Computed properties of RbLi2Bi (Pmmn)

RbLi2Bi was derived from CsLi2Sb (Pmmn; itself a constructed crystal) by replacing Sb by Bi, then replacing Cs by Rb.

How was it computed?
HSE06: hybrid DFT (our DFT code), gave the structure
r2SCAN: meta-GGA DFT (our DFT code), relaxed for itself
PBEsol+SOC: plane-wave DFT (our DFT code), relaxed for itself
SevenNet-0: machine-learned potential, relaxed for itself

Computing times, on virtual CPUs of a shared AMD EPYC server
Method | k-points | One run
HSE06 (our DFT code) | 5×3×4 | 46 s on 2 CPUs
r2SCAN (our DFT code) | 5×3×4 | 32 s on 1 CPU
PBEsol+SOC (our DFT code) | 5×3×4 | 33 s on 1 CPU
SCAN (GPAW) | 5×3×4 | not given
DD-RSH-CAM (our DFT code) | 3×2×2 | 53 s on 1 CPU
SevenNet-0 | n/a | under 1 s on 1 CPU
One run is the wall time to compute the 8-atom cell from scratch, at fixed geometry with those k-points, plus any analysis of its bands, orbitals and charges, which differs between methods. One run of DD-RSH-CAM (our DFT code) leaves out the run for its permittivity.

Where are the atoms?
Orthorhombic, Pmmn (No. 59, origin choice 1), with a = 4.874 Å, b = 7.450 Å, c = 6.874 Å
Li 4e (0, 0.191, 0.411)
Bi 2b (1/2, 0, 0.341)
Rb 2a (0, 0, 0.894)

What is known of its stability?
At 0 K, HSE06 finds no imaginary vibration at the zone centre.

What does the calculation predict?
Property | HSE06 | r2SCAN | PBEsol+SOC | SevenNet-0
Band gap (eV) | 0.72 | 0.67 | 0.00 | n/a
Formation energy (eV/atom) | −0.572 | −0.611 | −0.486 | −0.470
Volume per atom (Å³) | 31.20 | 31.32 | 30.54 | 30.85
Bulk modulus (GPa) | n/a | n/a | 15 | 16
Harmonic-mean electron mass (m_e) | n/a | 0.156 | n/a | n/a
Shear modulus (GPa) | n/a | n/a | 9 | 10
Debye temperature from elasticity (K) | n/a | n/a | 159 | 162

In HSE06 the gap is direct. The hybrid DD-RSH-CAM in our DFT code disagrees on the band gap, giving 1.01 eV. mBEEF in the program VASP has no result, as its relaxation didn't settle in 14 steps.